Relaxed structures: NbGaF6

The outermost plane of F on both faces of a (001) film of NbGaF6 was replaced by Cl or Br. The film has 24 atoms in its cell. They relaxed, at the in-plane lattice that an earlier step gave it.

A (001) film of NbGaF6, about 13 Å thick (on the ordered crystal's own axes), relaxed in PBEsol (Quantum ESPRESSO):
24
Lattice="6.346 0 0 0 6.346 0 0 0 25.7619" pbc="T T F"
F 0 0 6.617
Nb 0 0 8.482
F 1.352 1.352 8.535
F 4.994 1.352 8.535
Ga 3.173 3.173 8.525
F 1.352 4.994 8.535
F 4.994 4.994 8.535
F 0 0 10.405
F 3.173 3.173 10.962
Ga 0 0 12.881
F 1.831 1.831 12.881
F 4.515 1.831 12.881
Nb 3.173 3.173 12.881
F 1.831 4.515 12.881
F 4.515 4.515 12.881
F 3.173 3.173 14.8
F 0 0 15.357
F 1.352 1.352 17.227
F 4.994 1.352 17.227
Ga 3.173 3.173 17.237
F 1.352 4.994 17.227
F 4.994 4.994 17.227
Nb 0 0 17.28
F 0 0 19.145

A (001) film of NbGaF6, about 13 Å thick (on the ordered crystal's own axes), with Cl for the outermost F, relaxed in PBEsol (Quantum ESPRESSO):
24
Lattice="6.346 0 0 0 6.346 0 0 0 25.5269" pbc="T T F"
Cl 0 0 6.065
Nb 0 0 8.374
Ga 3.173 3.173 8.419
F 1.351 1.351 8.461
F 4.995 1.351 8.461
F 1.351 4.995 8.461
F 4.995 4.995 8.461
F 0 0 10.299
F 3.173 3.173 10.843
Ga 0 0 12.763
F 1.831 1.831 12.763
F 4.515 1.831 12.763
Nb 3.173 3.173 12.763
F 1.831 4.515 12.763
F 4.515 4.515 12.763
F 3.173 3.173 14.684
F 0 0 15.228
F 1.351 1.351 17.066
F 4.995 1.351 17.066
Ga 3.173 3.173 17.107
F 1.351 4.995 17.066
F 4.995 4.995 17.066
Nb 0 0 17.153
Cl 0 0 19.462

A (001) film of NbGaF6, about 13 Å thick (on the ordered crystal's own axes), with Br for the outermost F, relaxed in PBEsol (Quantum ESPRESSO):
24
Lattice="6.346 0 0 0 6.346 0 0 0 25.5269" pbc="T T F"
Br 0 0 5.907
Nb 0 0 8.373
Ga 3.173 3.173 8.414
F 1.351 1.351 8.463
F 4.995 1.351 8.463
F 1.351 4.995 8.463
F 4.995 4.995 8.463
F 0 0 10.297
F 3.173 3.173 10.843
Ga 0 0 12.763
F 1.831 1.831 12.763
F 4.515 1.831 12.763
Nb 3.173 3.173 12.763
F 1.831 4.515 12.763
F 4.515 4.515 12.763
F 3.173 3.173 14.684
F 0 0 15.23
F 1.351 1.351 17.064
F 4.995 1.351 17.064
Ga 3.173 3.173 17.113
F 1.351 4.995 17.064
F 4.995 4.995 17.064
Nb 0 0 17.154
Br 0 0 19.62
